Relaxed structures: Fm-3m HfN(100) on Fm-3m LaS(100)

8 cells of HfN(100) on 5 of LaS(100), with [010] along [01-3]; the film is strained by +2.7% and +2.7% in the plane and −0.7% along its normal. The learned potential PET-MAD placed the film on the substrate, for up to three pairs of terminations. DFT then relaxed up to 6 Å on each side of the interface, with the rest of the substrate held and the rest of the film rigid, and the same atoms of each slab alone.

The interface (48 Hf, 20 La, 48 N and 20 S atoms), relaxed in r2SCAN+rVV10:
136
Lattice="4.1477 8.2953 0 -8.2953 4.1477 0 0 0 38.4" pbc="T T F"
S -0.001 0.006 7.693
S -4.149 4.153 7.693
S -0.001 4.153 7.693
S -4.149 8.301 7.693
S -0.001 8.301 7.693
La -2.076 2.08 7.941
La -6.224 6.227 7.941
La -2.076 6.227 7.941
La 2.072 6.227 7.941
La -2.076 10.375 7.941
La 0 0.004 10.738
S -2.076 2.078 10.747
La -4.148 4.152 10.738
La 0 4.152 10.738
S -6.223 6.226 10.747
S -2.076 6.226 10.747
S 2.072 6.226 10.747
La -4.148 8.3 10.738
La 0 8.3 10.738
S -2.076 10.374 10.747
S 0.007 0.015 13.665
La -2.076 2.076 13.656
S -4.16 4.137 13.666
S -0.016 4.159 13.667
La -6.209 6.229 13.712
La -2.082 6.239 13.712
La 2.075 6.208 13.713
S -4.15 8.298 13.665
S 0.01 8.288 13.664
La -2.092 10.367 13.713
S -2.078 2.072 16.509
La 0.144 3.901 16.573
La -3.905 4.297 16.572
La 3.899 8.145 16.566
La -4.16 8.297 16.624
La -0.156 8.541 16.564
S -6.117 6.06 16.679
S 1.904 6.115 16.679
S -1.923 6.335 16.679
S -2.188 10.528 16.679
N -4.17 8.289 19.328
N 0.941 3.183 19.431
N -3.213 5.106 19.429
Hf 2.033 5.266 19.374
Hf -5.295 6.194 19.37
Hf -2.073 7.168 19.372
N 3.167 7.324 19.434
N -0.988 9.245 19.432
Hf -3.048 10.383 19.376
N -6.247 4.142 19.494
N -0.022 6.215 19.494
Hf -0.056 1.128 19.573
N -2.098 2.066 19.587
Hf -4.144 3.003 19.57
Hf -1.16 4.11 19.57
Hf 1.112 8.317 19.573
N 2.056 5.205 21.568
N -5.237 6.22 21.567
N -2.102 7.223 21.568
Hf -4.171 8.287 21.602
N -3.107 10.358 21.569
N -0.02 1.046 21.66
N -4.177 3.087 21.659
Hf 1.061 3.17 21.693
Hf -6.243 4.141 21.709
N -1.077 4.145 21.659
Hf -3.199 5.223 21.692
Hf -0.025 6.211 21.709
Hf 3.151 7.202 21.696
N 1.029 8.284 21.66
Hf -1.109 9.263 21.695
Hf -2.1 2.071 21.785
Hf -0.013 1.036 23.893
Hf -4.185 3.096 23.892
N 1.02 3.109 23.928
N -6.246 4.141 23.937
Hf -1.068 4.153 23.893
N -3.14 5.186 23.928
Hf 2.041 5.187 23.873
Hf -5.218 6.206 23.873
N -0.025 6.215 23.937
Hf -2.088 7.244 23.873
N 3.091 7.245 23.929
N -4.172 8.288 23.891
Hf 1.02 8.275 23.893
N -1.069 9.32 23.929
Hf -3.127 10.372 23.873
N -2.098 2.066 23.974
N -0.025 1.03 26.121
Hf -2.099 2.067 26.121
N -4.173 3.104 26.121
Hf 1.012 3.104 26.121
Hf -6.246 4.141 26.121
N -1.062 4.141 26.121
Hf -3.136 5.178 26.121
N 2.049 5.178 26.121
N -5.21 6.215 26.121
Hf -0.025 6.215 26.121
N -2.099 7.252 26.121
Hf 3.086 7.252 26.121
Hf -4.173 8.289 26.121
N 1.012 8.289 26.121
Hf -1.062 9.325 26.121
N -3.136 10.362 26.121
Hf -0.022 1.03 28.355
N -2.095 2.067 28.382
Hf -4.169 3.104 28.355
N 1.016 3.104 28.382
N -6.243 4.141 28.382
Hf -1.059 4.141 28.355
N -3.132 5.178 28.382
Hf 2.052 5.178 28.355
Hf -5.206 6.215 28.355
N -0.021 6.215 28.382
Hf -2.095 7.251 28.355
N 3.089 7.252 28.382
N -4.169 8.289 28.382
Hf 1.015 8.288 28.355
N -1.058 9.326 28.382
Hf -3.132 10.362 28.355
Hf -2.093 2.067 30.493
Hf 1.017 3.104 30.493
Hf -6.241 4.141 30.493
Hf -3.13 5.178 30.493
Hf -0.02 6.215 30.493
Hf 3.091 7.252 30.493
Hf -4.167 8.289 30.493
Hf -1.056 9.325 30.493
N -0.018 1.031 30.671
N -4.166 3.105 30.671
N -1.055 4.142 30.671
N 2.056 5.179 30.671
N -5.203 6.216 30.671
N -2.092 7.253 30.671
N 1.019 8.29 30.671
N -3.129 10.363 30.671

The strained slab of Fm-3m HfN(100) alone (48 Hf and 48 N atoms), relaxed in r2SCAN+rVV10:
96
Lattice="4.1477 8.2953 0 -8.2953 4.1477 0 0 0 25.6" pbc="T T F"
N -2.103 2.067 7.189
N 1.008 3.104 7.189
N -6.251 4.141 7.189
N -3.14 5.178 7.189
N -0.029 6.215 7.189
N 3.082 7.252 7.189
N -4.177 8.289 7.189
N -1.066 9.326 7.189
Hf -0.029 1.03 7.353
Hf -4.177 3.104 7.353
Hf -1.066 4.141 7.353
Hf 2.044 5.178 7.353
Hf -5.214 6.215 7.353
Hf -2.103 7.252 7.353
Hf 1.008 8.289 7.353
Hf -3.14 10.363 7.353
N -0.03 1.031 9.423
N -4.178 3.104 9.423
N -1.067 4.141 9.423
N 2.044 5.178 9.423
N -5.215 6.215 9.423
N -2.104 7.252 9.423
N 1.007 8.289 9.423
N -3.141 10.363 9.423
Hf -2.104 2.068 9.512
Hf 1.007 3.104 9.512
Hf -6.252 4.141 9.512
Hf -3.141 5.178 9.512
Hf -0.03 6.215 9.512
Hf 3.081 7.252 9.512
Hf -4.178 8.289 9.512
Hf -1.067 9.326 9.512
Hf -0.031 1.031 11.651
N -2.105 2.068 11.741
Hf -4.179 3.105 11.651
N 1.006 3.105 11.741
N -6.252 4.141 11.741
Hf -1.068 4.141 11.651
N -3.142 5.178 11.741
Hf 2.043 5.178 11.651
Hf -5.216 6.215 11.651
N -0.031 6.215 11.741
Hf -2.105 7.252 11.651
N 3.08 7.252 11.741
N -4.178 8.289 11.741
Hf 1.006 8.289 11.651
N -1.068 9.326 11.741
Hf -3.142 10.363 11.651
N -0.031 1.031 13.914
Hf -2.105 2.068 13.914
N -4.179 3.105 13.914
Hf 1.006 3.105 13.914
Hf -6.252 4.142 13.914
N -1.068 4.142 13.914
Hf -3.142 5.178 13.914
N 2.043 5.178 13.914
N -5.216 6.215 13.914
Hf -0.031 6.215 13.914
N -2.105 7.252 13.914
Hf 3.08 7.252 13.914
Hf -4.179 8.289 13.914
N 1.006 8.289 13.914
Hf -1.068 9.326 13.914
N -3.142 10.363 13.914
Hf -0.028 1.031 16.148
Hf -4.175 3.105 16.148
Hf -1.065 4.141 16.148
Hf 2.046 5.178 16.148
Hf -5.212 6.215 16.148
Hf -2.102 7.252 16.148
Hf 1.009 8.289 16.148
Hf -3.138 10.363 16.148
N -2.101 2.068 16.175
N 1.009 3.105 16.175
N -6.249 4.142 16.175
N -3.138 5.179 16.175
N -0.028 6.216 16.175
N 3.083 7.253 16.175
N -4.175 8.29 16.175
N -1.064 9.326 16.175
Hf -2.099 2.068 18.286
Hf 1.011 3.105 18.286
Hf -6.247 4.142 18.286
Hf -3.136 5.179 18.286
Hf -0.026 6.215 18.286
Hf 3.085 7.252 18.286
Hf -4.173 8.289 18.286
Hf -1.063 9.326 18.286
N -0.024 1.032 18.464
N -4.172 3.106 18.464
N -1.061 4.143 18.464
N 2.05 5.179 18.464
N -5.209 6.216 18.464
N -2.098 7.253 18.464
N 1.013 8.29 18.464
N -3.135 10.364 18.464
